Relaxed point defects in Al2AsSb (R3m)

Each is one defect in a periodic cell, named by the atoms that it adds and removes. Nearby atoms may have rearranged, and its site needn't be the most stable one. Unless it was free, the lattice is the bulk crystal's, which may come from another functional.

One Al vacancy (Al31As16Sb16), relaxed in r2SCAN+rVV10:
63
Lattice="8.358 -4.8255 -6.8421 0 9.651 -6.8421 8.358 4.8255 6.8421" pbc="T T T"
As 8.358 4.825 -11.407
Sb 8.358 -0.013 -7.854
Sb 4.168 7.245 -7.854
Sb 12.548 7.245 -7.854
Sb 6.26 3.614 -7.826
Sb 10.456 3.614 -7.826
Sb 8.358 7.248 -7.826
Al 8.358 2.411 -6.831
Al 6.267 6.033 -6.831
Al 10.449 6.033 -6.831
As 6.29 -1.24 -4.398
As 10.426 -1.24 -4.398
As 4.158 2.401 -4.381
As 8.358 2.398 -4.375
As 12.558 2.401 -4.381
As 6.255 6.039 -4.375
As 10.461 6.039 -4.375
As 2.071 6.068 -4.398
As 14.645 6.068 -4.398
As 4.139 9.649 -4.398
As 12.577 9.649 -4.398
As 8.358 9.675 -4.381
Al 8.358 -2.528 -3.656
Al 6.256 1.179 -3.672
Al 10.46 1.179 -3.672
Al 4.149 4.828 -3.672
Al 8.358 4.825 -3.665
Al 12.567 4.828 -3.672
Al 1.99 8.502 -3.656
Al 6.251 8.469 -3.672
Al 10.465 8.469 -3.672
Al 14.726 8.502 -3.656
Sb 1.735 1.002 -0.974
Sb 14.981 1.002 -0.974
Sb 6.205 1.187 -1.007
Sb 10.511 1.187 -1.007
Sb 4.131 4.78 -1.007
Sb 8.358 4.825 -1.013
Sb 12.585 4.78 -1.007
Sb 6.284 8.509 -1.007
Sb 10.432 8.509 -1.007
Sb 8.358 12.473 -0.974
Al 4.04 0.007 -0.013
Al 8.358 0.012 -0.002
Al 12.676 0.007 -0.013
Al 2.026 3.496 -0.013
Al 14.69 3.496 -0.013
Al 6.254 3.611 -0.035
Al 10.462 3.611 -0.035
Al 4.19 7.232 -0.002
Al 12.526 7.232 -0.002
Al 8.358 7.255 -0.035
Al 6.344 10.974 -0.013
Al 10.372 10.974 -0.013
As 6.263 3.616 2.416
As 10.453 3.616 2.416
As 8.358 7.244 2.416
Al 4.175 2.41 3.163
Al 8.358 2.448 3.206
Al 12.541 2.41 3.163
Al 6.299 6.014 3.206
Al 10.417 6.014 3.206
Al 8.358 9.656 3.163
